Relaxed structures: P-4m2 HgCdTe2(100) [zincblende (110)] on I-42d AgInSe2(101)

4 cells of HgCdTe2(100) on 3 of AgInSe2(101), with [021] along [1-3-1]; the film is strained by +1.3% and −0.3% in the plane and −0.5% along its normal. The learned potential PET-MAD placed the film on the substrate, for up to three pairs of terminations. DFT then relaxed up to 6 Å on each side of the interface, with the rest of the substrate held and the rest of the film rigid, and the same atoms of each slab alone.

The interface (30 Ag, 20 Cd, 20 Hg, 30 In, 60 Se and 40 Te atoms), relaxed in r2SCAN+rVV10:
200
Lattice="9.1924 6.639 0 -9.1924 6.639 0 0 0 64" pbc="T T F"
Se -5.031 7.857 7.75
Se 1.097 7.857 7.75
Se 7.225 7.857 7.75
Ag -3.186 6.378 8.455
Ag 2.943 6.378 8.455
Ag -0.121 13.017 8.455
Ag -0.314 2.544 9.177
Ag -3.378 9.183 9.177
Ag 2.75 9.183 9.177
Se -1.37 5.061 9.52
Se 4.758 5.061 9.52
Se 1.694 11.7 9.52
In -6.029 7.21 10.018
In 0.099 7.21 10.018
In 6.227 7.21 10.018
Se 1.633 2.544 10.844
Se -1.431 9.182 10.844
Se 4.698 9.182 10.844
In -3.044 4.623 11.481
In 3.084 4.623 11.481
In 0.02 11.262 11.481
Se -4.601 6.586 12.123
Se 1.527 6.586 12.123
Se 7.656 6.586 12.123
Ag 0 1.964 12.834
Ag -3.064 8.603 12.834
Ag 3.064 8.603 12.834
Se -1.565 3.978 13.514
Se 4.564 3.978 13.514
Se 1.5 10.616 13.514
Ag -6.128 5.991 14.194
Ag 0 5.991 14.194
Ag 6.128 5.991 14.194
Se 1.532 1.38 14.902
Se -1.532 8.019 14.902
Se 4.596 8.019 14.902
In -3.064 3.378 15.553
In 3.064 3.378 15.553
In 0 10.017 15.553
Se -4.564 5.392 16.232
Se 1.565 5.392 16.232
Se -1.5 12.031 16.232
In 0 0.766 16.912
In -3.064 7.405 16.912
In 3.064 7.405 16.912
Se -1.532 2.764 17.562
Se -4.596 9.403 17.562
Se 1.532 9.403 17.562
Ag -6.128 4.793 18.271
Ag 0 4.793 18.271
Ag 6.128 4.793 18.271
Se -7.693 6.806 18.95
Se -1.565 6.806 18.95
Se 4.564 6.806 18.95
Ag -6.128 8.819 19.63
Ag 0 8.819 19.63
Ag 6.128 8.819 19.63
Se -4.596 4.209 20.338
Se 1.532 4.209 20.338
Se -1.532 10.848 20.338
In -3.064 6.207 20.989
In 3.064 6.207 20.989
In 0 12.846 20.989
Se -1.5 1.581 21.669
Se -4.564 8.22 21.669
Se 1.565 8.22 21.669
In 0 3.594 22.348
In -3.064 10.233 22.348
In 3.064 10.233 22.348
Se -7.66 5.593 22.999
Se -1.532 5.593 22.999
Se 4.596 5.593 22.999
Ag -6.128 7.621 23.707
Ag 0 7.621 23.707
Ag 6.128 7.621 23.707
Se 1.5 2.995 24.387
Se -1.565 9.634 24.387
Se 4.564 9.634 24.387
Ag -3.064 5.009 25.067
Ag 3.064 5.009 25.067
Ag 0 11.648 25.067
Se -4.596 7.037 25.775
Se 1.532 7.037 25.775
Se 7.66 7.037 25.775
In 0 2.396 26.426
In -3.064 9.035 26.426
In 3.064 9.035 26.426
Se -1.5 4.41 27.105
Se 4.629 4.41 27.105
Se 1.565 11.049 27.105
In -6.128 6.423 27.785
In 0 6.423 27.785
In 6.128 6.423 27.785
Se 1.532 1.782 28.436
Se -1.532 8.421 28.436
Se 4.596 8.421 28.436
Ag -0.039 10.471 29.114
Ag -3.075 3.818 29.151
Ag 3.331 3.592 29.275
Se 1.594 5.648 29.688
Se 7.554 5.772 29.836
Se -4.568 5.916 29.795
Ag -0.28 1.318 30.291
Ag 3.046 7.673 30.459
Ag -2.926 7.846 30.627
Se 1.664 9.867 31.012
Se -1.558 3.374 31.285
Se -4.564 9.763 31.508
In -6.176 5.34 31.736
In 0.142 5.347 31.791
In 6.171 5.201 31.97
Se -7.838 7.27 32.284
Se 4.615 7.223 32.531
Se -1.319 7.271 32.625
In 0.216 9.347 33.075
In -3.149 2.777 33.245
In 2.8 2.573 33.318
Se -4.922 4.578 33.854
Se 1.509 4.745 33.92
Se -1.316 11.326 33.857
Cd 0.005 0.222 34.791
Cd 3.447 6.478 34.871
Te 1.734 8.691 35.391
Te -2.871 8.516 35.473
Te 6.768 8.147 35.578
Cd -4.538 6.381 35.828
Cd -0.539 7.124 35.887
Te -6.855 8.07 35.859
Te 4.339 5.373 37.43
Te -0.386 11.925 37.586
Hg -2.31 3.332 37.679
Te -0.16 5.08 37.729
Hg -2.562 10.116 37.722
Hg 2.325 3.544 37.849
Hg 1.794 10.312 37.948
Te -4.789 4.757 38.019
Te 1.983 1.758 40.007
Cd -4.911 6.746 40.007
Cd -0.315 6.746 40.007
Cd 4.282 6.746 40.007
Cd 8.878 6.746 40.007
Te -2.613 8.397 40.007
Te 1.983 8.397 40.007
Te 6.58 8.397 40.007
Hg -2.613 3.428 42.299
Hg 1.983 3.427 42.299
Te -4.911 5.087 42.299
Te -0.315 5.087 42.299
Te 4.281 5.087 42.299
Hg -2.613 10.066 42.299
Hg 1.983 10.066 42.299
Te -0.315 11.726 42.299
Te 1.983 1.758 44.591
Cd -4.911 6.746 44.591
Cd -0.315 6.746 44.591
Cd 4.282 6.746 44.591
Cd 8.878 6.746 44.591
Te -2.613 8.397 44.591
Te 1.983 8.397 44.591
Te 6.58 8.397 44.591
Hg -2.613 3.428 46.883
Hg 1.983 3.427 46.883
Te -4.911 5.087 46.883
Te -0.315 5.087 46.883
Te 4.281 5.087 46.883
Hg -2.613 10.066 46.883
Hg 1.983 10.066 46.883
Te -0.315 11.726 46.883
Te 1.983 1.758 49.175
Cd -4.911 6.746 49.175
Cd -0.315 6.746 49.175
Cd 4.282 6.746 49.175
Cd 8.878 6.746 49.175
Te -2.613 8.397 49.175
Te 1.983 8.397 49.175
Te 6.58 8.397 49.175
Hg -2.613 3.428 51.467
Hg 1.983 3.427 51.467
Te -4.911 5.087 51.467
Te -0.315 5.087 51.467
Te 4.281 5.087 51.467
Hg -2.613 10.066 51.467
Hg 1.983 10.066 51.467
Te -0.315 11.726 51.467
Te 1.986 1.698 53.736
Te -2.61 8.338 53.736
Te 1.986 8.338 53.736
Te 6.582 8.338 53.736
Cd -4.908 6.668 53.832
Cd -0.312 6.668 53.832
Cd 4.285 6.668 53.832
Cd 8.881 6.668 53.832
Hg -2.614 3.87 55.459
Hg 1.983 3.87 55.459
Hg -2.614 10.509 55.459
Hg 1.982 10.509 55.459
Te -4.913 5.213 56.252
Te -0.317 5.213 56.252
Te 4.279 5.213 56.252
Te -0.317 11.851 56.252

The strained slab of P-4m2 HgCdTe2(100) [zincblende (110)] alone (20 Cd, 20 Hg and 40 Te atoms), relaxed in r2SCAN+rVV10:
80
Lattice="9.1924 6.639 0 -9.1924 6.639 0 0 0 34.56" pbc="T T F"
Te -2.613 1.889 6.755
Te 1.982 1.886 6.755
Te -2.612 8.525 6.755
Te 1.984 8.524 6.753
Cd -0.318 0.544 7.578
Cd -4.913 7.183 7.577
Cd -0.316 7.183 7.577
Cd 4.281 7.183 7.574
Hg -2.606 3.32 9.157
Hg 1.99 3.318 9.157
Hg -2.605 9.958 9.156
Hg 1.991 9.958 9.157
Te -4.907 5.029 9.322
Te -0.311 5.029 9.322
Te 4.284 5.028 9.321
Te -0.311 11.668 9.322
Te 1.987 1.763 11.562
Cd -4.907 6.751 11.562
Cd -0.311 6.751 11.562
Cd 4.285 6.751 11.562
Cd 8.881 6.751 11.562
Te -2.609 8.402 11.562
Te 1.987 8.402 11.562
Te 6.583 8.402 11.562
Hg -2.609 3.433 13.854
Hg 1.987 3.433 13.854
Te -4.907 5.092 13.854
Te -0.311 5.092 13.854
Te 4.285 5.092 13.854
Hg -2.609 10.072 13.854
Hg 1.987 10.072 13.854
Te -0.311 11.731 13.854
Te 1.987 1.763 16.145
Cd -4.907 6.751 16.145
Cd -0.311 6.751 16.145
Cd 4.285 6.751 16.145
Cd 8.881 6.751 16.145
Te -2.609 8.402 16.145
Te 1.987 8.402 16.145
Te 6.583 8.402 16.145
Hg -2.609 3.433 18.437
Hg 1.987 3.433 18.437
Te -4.907 5.092 18.437
Te -0.311 5.092 18.437
Te 4.285 5.092 18.437
Hg -2.609 10.072 18.437
Hg 1.987 10.072 18.437
Te -0.311 11.731 18.437
Te 1.987 1.763 20.729
Cd -4.907 6.751 20.729
Cd -0.311 6.751 20.729
Cd 4.285 6.751 20.729
Cd 8.881 6.751 20.729
Te -2.609 8.402 20.729
Te 1.987 8.402 20.729
Te 6.583 8.402 20.729
Hg -2.609 3.433 23.021
Hg 1.987 3.433 23.021
Te -4.907 5.092 23.021
Te -0.311 5.092 23.021
Te 4.285 5.092 23.021
Hg -2.609 10.072 23.021
Hg 1.987 10.072 23.021
Te -0.311 11.731 23.021
Te 1.99 1.704 25.29
Te -2.607 8.343 25.29
Te 1.99 8.343 25.29
Te 6.586 8.343 25.29
Cd -4.904 6.674 25.386
Cd -0.308 6.674 25.386
Cd 4.288 6.674 25.386
Cd 8.884 6.674 25.386
Hg -2.61 3.876 27.013
Hg 1.986 3.876 27.013
Hg -2.61 10.515 27.013
Hg 1.986 10.515 27.013
Te -4.91 5.218 27.806
Te -0.313 5.218 27.806
Te 4.283 5.218 27.806
Te -0.313 11.857 27.806

The interface (30 Ag, 20 Cd, 20 Hg, 30 In, 60 Se and 40 Te atoms), relaxed in r2SCAN+rVV10:
200
Lattice="9.1924 6.639 0 -9.1924 6.639 0 0 0 64" pbc="T T F"
Se -1.385 5.175 7.773
Se 4.744 5.175 7.773
Se 1.68 11.814 7.773
Se 1.494 2.68 8.685
Se -1.57 9.319 8.685
Se 4.558 9.319 8.685
In -6.527 7.086 9.061
In -0.399 7.086 9.061
In 5.729 7.086 9.061
In -3.083 4.545 9.584
In 3.045 4.545 9.584
In -0.019 11.184 9.584
Se -4.416 6.675 10.434
Se 1.713 6.675 10.434
Se 7.841 6.675 10.434
Ag 0.228 2.178 10.917
Ag -2.836 8.817 10.917
Ag 3.292 8.817 10.917
Se -1.597 3.963 11.668
Se 4.532 3.963 11.668
Se 1.468 10.602 11.668
Ag -6.144 5.971 12.312
Ag -0.015 5.971 12.312
Ag 6.113 5.971 12.312
Se 1.532 1.38 13.069
Se -1.532 8.019 13.069
Se 4.596 8.019 13.069
In -3.064 3.378 13.72
In 3.064 3.378 13.72
In 0 10.017 13.72
Se -4.564 5.392 14.399
Se 1.565 5.392 14.399
Se -1.5 12.031 14.399
In 0 0.766 15.079
In -3.064 7.405 15.079
In 3.064 7.405 15.079
Se -1.532 2.764 15.729
Se -4.596 9.403 15.729
Se 1.532 9.403 15.729
Ag -6.128 4.793 16.438
Ag 0 4.793 16.438
Ag 6.128 4.793 16.438
Se -7.693 6.806 17.117
Se -1.565 6.806 17.117
Se 4.564 6.806 17.117
Ag -6.128 8.819 17.797
Ag 0 8.819 17.797
Ag 6.128 8.819 17.797
Se -4.596 4.209 18.505
Se 1.532 4.209 18.505
Se -1.532 10.848 18.505
In -3.064 6.207 19.156
In 3.064 6.207 19.156
In 0 12.846 19.156
Se -1.5 1.581 19.836
Se -4.564 8.22 19.836
Se 1.565 8.22 19.836
In 0 3.594 20.515
In -3.064 10.233 20.515
In 3.064 10.233 20.515
Se -7.66 5.593 21.166
Se -1.532 5.593 21.166
Se 4.596 5.593 21.166
Ag -6.128 7.621 21.874
Ag 0 7.621 21.874
Ag 6.128 7.621 21.874
Se 1.5 2.995 22.554
Se -1.565 9.634 22.554
Se 4.564 9.634 22.554
Ag -3.064 5.009 23.233
Ag 3.064 5.009 23.233
Ag 0 11.648 23.233
Se -4.596 7.037 23.942
Se 1.532 7.037 23.942
Se 7.66 7.037 23.942
In 0 2.396 24.593
In -3.064 9.035 24.593
In 3.064 9.035 24.593
Se -1.5 4.41 25.272
Se 4.629 4.41 25.272
Se 1.565 11.049 25.272
In -6.128 6.423 25.952
In 0 6.423 25.952
In 6.128 6.423 25.952
Se 1.532 1.782 26.602
Se -1.532 8.421 26.602
Se 4.596 8.421 26.602
Ag -3.064 3.811 27.311
Ag 3.064 3.811 27.311
Ag 0 10.45 27.311
Se -4.629 5.824 27.99
Se 1.5 5.824 27.99
Se 7.628 5.824 27.99
Ag 0 1.198 28.67
Ag -3.064 7.837 28.67
Ag 3.064 7.837 28.67
Se -4.513 9.916 29.308
Se -1.588 3.175 29.404
Se 1.558 9.863 29.357
In -0.096 5.228 29.938
In -6.106 5.219 30.049
In 6.053 5.369 30.028
Se -7.615 7.24 30.721
Se -1.563 7.234 30.73
Se 4.531 7.312 30.932
In 3.162 2.608 31.3
In -0.04 9.291 31.323
In -2.963 2.586 31.562
Se 1.776 4.81 31.688
Se -1.365 11.476 31.85
Se -4.501 4.68 32.062
Ag 0.151 3.37 32.876
Ag -2.96 7.023 32.927
Ag 0.269 0.284 33.048
Ag 2.847 7.01 33.057
Ag -3.088 10.067 33.076
Ag 2.816 10.063 33.189
Se -5.044 8.561 33.575
Se -1.674 1.968 33.741
Se 0.772 8.694 33.685
Te -7.39 5.79 35.179
Te 6.505 5.469 35.305
Te 2.037 5.468 35.351
Te -2.581 5.772 35.358
Cd -0.317 10.582 35.541
Cd 4.268 3.812 35.646
Cd -0.429 4.017 35.609
Cd -4.973 4.399 35.722
Hg 2.032 7.105 37.609
Hg 6.485 7.078 37.587
Te 4.249 8.928 37.586
Te -0.428 2.197 37.717
Hg -7.341 7.166 37.654
Te -0.243 8.842 37.737
Hg -2.567 7.282 37.751
Te -4.975 8.742 37.823
Cd -4.948 3.889 39.98
Cd -0.352 3.889 39.98
Cd 4.244 3.889 39.98
Te -7.246 5.54 39.98
Te -2.65 5.54 39.98
Te 1.946 5.54 39.98
Te 6.542 5.54 39.98
Cd -0.352 10.528 39.98
Te -0.352 2.23 42.272
Hg -7.246 7.209 42.272
Hg -2.65 7.209 42.272
Hg 1.946 7.209 42.272
Hg 6.542 7.209 42.272
Te -4.948 8.869 42.272
Te -0.352 8.869 42.272
Te 4.244 8.869 42.272
Cd -4.948 3.889 44.564
Cd -0.352 3.889 44.564
Cd 4.244 3.889 44.564
Te -7.246 5.54 44.564
Te -2.65 5.54 44.564
Te 1.946 5.54 44.564
Te 6.542 5.54 44.564
Cd -0.352 10.528 44.564
Te -0.352 2.23 46.856
Hg -7.246 7.209 46.856
Hg -2.65 7.209 46.856
Hg 1.946 7.209 46.856
Hg 6.542 7.209 46.856
Te -4.948 8.869 46.856
Te -0.352 8.869 46.856
Te 4.244 8.869 46.856
Cd -4.948 3.889 49.148
Cd -0.352 3.889 49.148
Cd 4.244 3.889 49.148
Te -7.246 5.54 49.148
Te -2.65 5.54 49.148
Te 1.946 5.54 49.148
Te 6.542 5.54 49.148
Cd -0.352 10.528 49.148
Te -0.352 2.23 51.44
Hg -7.246 7.209 51.439
Hg -2.65 7.209 51.439
Hg 1.946 7.209 51.439
Hg 6.542 7.209 51.439
Te -4.948 8.869 51.44
Te -0.352 8.869 51.44
Te 4.244 8.869 51.44
Te -7.244 5.481 53.708
Te -2.647 5.48 53.708
Te 1.949 5.481 53.708
Te 6.545 5.481 53.708
Cd -4.945 3.811 53.805
Cd -0.349 3.811 53.805
Cd 4.247 3.811 53.805
Cd -0.349 10.45 53.805
Hg -7.247 7.652 55.431
Hg -2.651 7.652 55.431
Hg 1.945 7.652 55.431
Hg 6.541 7.652 55.431
Te -0.354 2.356 56.225
Te -4.951 8.995 56.225
Te -0.354 8.995 56.225
Te 4.242 8.995 56.225

The interface (30 Ag, 20 Cd, 20 Hg, 30 In, 60 Se and 40 Te atoms), relaxed in r2SCAN+rVV10:
200
Lattice="9.1924 6.639 0 -9.1924 6.639 0 0 0 64" pbc="T T F"
Se -5.031 7.857 7.696
Se 1.097 7.857 7.696
Se 7.225 7.857 7.696
Ag -3.186 6.378 8.401
Ag 2.943 6.378 8.401
Ag -0.121 13.017 8.401
Ag -0.314 2.544 9.123
Ag -3.378 9.183 9.123
Ag 2.75 9.183 9.123
Se -1.37 5.061 9.466
Se 4.758 5.061 9.466
Se 1.694 11.7 9.466
In -6.029 7.21 9.964
In 0.099 7.21 9.964
In 6.227 7.21 9.964
Se 1.633 2.544 10.79
Se -1.431 9.182 10.79
Se 4.698 9.182 10.79
In -3.044 4.623 11.427
In 3.084 4.623 11.427
In 0.02 11.262 11.427
Se -4.601 6.586 12.069
Se 1.527 6.586 12.069
Se 7.656 6.586 12.069
Ag 0 1.964 12.78
Ag -3.064 8.603 12.78
Ag 3.064 8.603 12.78
Se -1.565 3.978 13.46
Se 4.564 3.978 13.46
Se 1.5 10.616 13.46
Ag -6.128 5.991 14.139
Ag 0 5.991 14.139
Ag 6.128 5.991 14.139
Se 1.532 1.38 14.848
Se -1.532 8.019 14.848
Se 4.596 8.019 14.848
In -3.064 3.378 15.499
In 3.064 3.378 15.499
In 0 10.017 15.499
Se -4.564 5.392 16.178
Se 1.565 5.392 16.178
Se -1.5 12.031 16.178
In 0 0.766 16.858
In -3.064 7.405 16.858
In 3.064 7.405 16.858
Se -1.532 2.764 17.509
Se -4.596 9.403 17.509
Se 1.532 9.403 17.509
Ag -6.128 4.793 18.217
Ag 0 4.793 18.217
Ag 6.128 4.793 18.217
Se -7.693 6.806 18.896
Se -1.565 6.806 18.896
Se 4.564 6.806 18.896
Ag -6.128 8.819 19.576
Ag 0 8.819 19.576
Ag 6.128 8.819 19.576
Se -4.596 4.209 20.285
Se 1.532 4.209 20.285
Se -1.532 10.848 20.285
In -3.064 6.207 20.935
In 3.064 6.207 20.935
In 0 12.846 20.935
Se -1.5 1.581 21.615
Se -4.564 8.22 21.615
Se 1.565 8.22 21.615
In 0 3.594 22.294
In -3.064 10.233 22.294
In 3.064 10.233 22.294
Se -7.66 5.593 22.945
Se -1.532 5.593 22.945
Se 4.596 5.593 22.945
Ag -6.128 7.621 23.653
Ag 0 7.621 23.653
Ag 6.128 7.621 23.653
Se 1.5 2.995 24.333
Se -1.565 9.634 24.333
Se 4.564 9.634 24.333
Ag -3.064 5.009 25.013
Ag 3.064 5.009 25.013
Ag 0 11.648 25.013
Se -4.596 7.037 25.721
Se 1.532 7.037 25.721
Se 7.66 7.037 25.721
In 0 2.396 26.372
In -3.064 9.035 26.372
In 3.064 9.035 26.372
Se -1.5 4.41 27.051
Se 4.629 4.41 27.051
Se 1.565 11.049 27.051
In -6.128 6.423 27.731
In 0 6.423 27.731
In 6.128 6.423 27.731
Se 1.532 1.782 28.382
Se -1.532 8.421 28.382
Se 4.596 8.421 28.382
Ag -3.08 3.816 29.078
Ag 3.088 3.788 29.101
Ag 0.272 10.242 29.232
Se 7.689 5.632 29.652
Se 1.574 5.879 29.722
Se -4.73 5.736 29.799
Ag -3.353 7.913 30.206
Ag -0.032 1.014 30.389
Ag 3.129 7.867 30.52
Se -1.363 3.242 30.975
Se 4.583 3.345 31.233
Se 1.531 9.76 31.488
In -0.011 5.375 31.703
In 6.252 5.344 31.786
In -6.131 5.199 31.932
Se -1.737 7.228 32.195
Se -7.692 7.215 32.524
Se 4.767 7.308 32.497
In -2.882 2.705 32.965
In 2.927 2.793 33.126
In -0.449 9.265 33.181
Se 1.197 4.579 33.842
Se -4.416 4.659 33.859
Se -1.523 11.478 33.858
Hg -3.106 6.752 34.99
Hg -8.211 6.747 35.193
Te -1.306 1.961 35.292
Te 3.237 8.538 35.413
Te -5.549 8.243 35.55
Te -0.765 8.017 35.755
Hg 1.735 6.386 35.965
Hg 5.585 7.186 35.974
Te 1.073 11.831 37.554
Cd 3.536 3.347 37.733
Cd -1.434 3.426 37.746
Te 5.76 5.039 37.727
Te -3.578 5.165 37.663
Cd -1.11 10.039 37.687
Cd 3.369 10.09 37.744
Te 1.098 4.719 38.009
Te -1.199 1.732 40.015
Hg -8.093 6.712 40.015
Hg -3.497 6.712 40.015
Hg 1.1 6.712 40.015
Hg 5.696 6.712 40.015
Te -5.795 8.371 40.015
Te -1.199 8.371 40.015
Te 3.398 8.371 40.015
Cd -1.198 3.391 42.307
Cd 3.398 3.391 42.307
Te -3.497 5.042 42.307
Te 1.1 5.042 42.307
Te 5.696 5.042 42.307
Cd -1.199 10.03 42.307
Cd 3.398 10.03 42.307
Te 1.099 11.681 42.307
Te -1.199 1.732 44.599
Hg -8.093 6.712 44.599
Hg -3.497 6.712 44.599
Hg 1.1 6.712 44.599
Hg 5.696 6.712 44.599
Te -5.795 8.371 44.599
Te -1.199 8.371 44.599
Te 3.398 8.371 44.599
Cd -1.198 3.391 46.891
Cd 3.398 3.391 46.891
Te -3.497 5.042 46.891
Te 1.1 5.042 46.891
Te 5.696 5.042 46.891
Cd -1.199 10.03 46.891
Cd 3.398 10.03 46.891
Te 1.099 11.681 46.891
Te -1.199 1.732 49.182
Hg -8.093 6.712 49.182
Hg -3.497 6.712 49.182
Hg 1.1 6.712 49.182
Hg 5.696 6.712 49.182
Te -5.795 8.371 49.182
Te -1.199 8.371 49.182
Te 3.398 8.371 49.182
Cd -1.198 3.391 51.474
Cd 3.398 3.391 51.474
Te -3.497 5.042 51.474
Te 1.1 5.042 51.474
Te 5.696 5.042 51.474
Cd -1.199 10.03 51.474
Cd 3.398 10.03 51.474
Te 1.099 11.681 51.474
Te -1.196 1.671 53.718
Te -5.793 8.31 53.718
Te -1.196 8.31 53.718
Te 3.4 8.31 53.718
Hg -8.089 6.598 53.883
Hg -3.492 6.598 53.883
Hg 1.104 6.598 53.883
Hg 5.7 6.598 53.883
Cd -1.195 3.82 55.468
Cd 3.401 3.82 55.468
Cd -1.195 10.459 55.468
Cd 3.401 10.459 55.468
Te -3.493 5.17 56.285
Te 1.103 5.17 56.285
Te 5.699 5.17 56.285
Te 1.103 11.809 56.285

The strained slab of P-4m2 HgCdTe2(100) [zincblende (110)] alone (20 Cd, 20 Hg and 40 Te atoms), relaxed in r2SCAN+rVV10:
80
Lattice="9.1924 6.639 0 -9.1924 6.639 0 0 0 34.56" pbc="T T F"
Te -1.192 1.839 6.77
Te -5.789 8.478 6.77
Te -1.193 8.477 6.77
Te 3.404 8.477 6.77
Hg -8.086 7.17 7.585
Hg -3.49 7.17 7.585
Hg 1.106 7.17 7.586
Hg 5.703 7.17 7.585
Cd -1.196 3.317 9.158
Cd 3.4 3.317 9.158
Cd -1.196 9.956 9.157
Cd 3.4 9.956 9.158
Te -3.494 4.981 9.29
Te 1.102 4.981 9.29
Te 5.699 4.981 9.29
Te 1.102 11.62 9.29
Te -1.195 1.736 11.534
Hg -8.089 6.716 11.534
Hg -3.493 6.716 11.534
Hg 1.103 6.716 11.534
Hg 5.699 6.716 11.534
Te -5.791 8.375 11.534
Te -1.195 8.375 11.534
Te 3.401 8.375 11.534
Cd -1.195 3.395 13.826
Cd 3.402 3.395 13.826
Te -3.493 5.046 13.826
Te 1.103 5.046 13.826
Te 5.699 5.046 13.826
Cd -1.195 10.034 13.826
Cd 3.401 10.034 13.826
Te 1.103 11.685 13.826
Te -1.195 1.736 16.118
Hg -8.089 6.716 16.118
Hg -3.493 6.716 16.118
Hg 1.103 6.716 16.118
Hg 5.699 6.716 16.118
Te -5.791 8.375 16.118
Te -1.195 8.375 16.118
Te 3.401 8.375 16.118
Cd -1.195 3.395 18.41
Cd 3.402 3.395 18.41
Te -3.493 5.046 18.41
Te 1.103 5.046 18.41
Te 5.699 5.046 18.41
Cd -1.195 10.034 18.41
Cd 3.401 10.034 18.41
Te 1.103 11.685 18.41
Te -1.195 1.736 20.702
Hg -8.089 6.716 20.701
Hg -3.493 6.716 20.701
Hg 1.103 6.716 20.701
Hg 5.699 6.716 20.701
Te -5.791 8.375 20.702
Te -1.195 8.375 20.702
Te 3.401 8.375 20.702
Cd -1.195 3.395 22.994
Cd 3.402 3.395 22.994
Te -3.493 5.046 22.994
Te 1.103 5.046 22.994
Te 5.699 5.046 22.994
Cd -1.195 10.034 22.994
Cd 3.401 10.034 22.994
Te 1.103 11.685 22.994
Te -1.193 1.675 25.237
Te -5.789 8.314 25.237
Te -1.193 8.314 25.237
Te 3.404 8.314 25.237
Hg -8.085 6.601 25.402
Hg -3.489 6.601 25.402
Hg 1.108 6.601 25.402
Hg 5.704 6.601 25.402
Cd -1.192 3.824 26.987
Cd 3.405 3.824 26.987
Cd -1.191 10.463 26.987
Cd 3.405 10.463 26.987
Te -3.489 5.174 27.804
Te 1.107 5.174 27.804
Te 5.703 5.174 27.804
Te 1.107 11.813 27.804
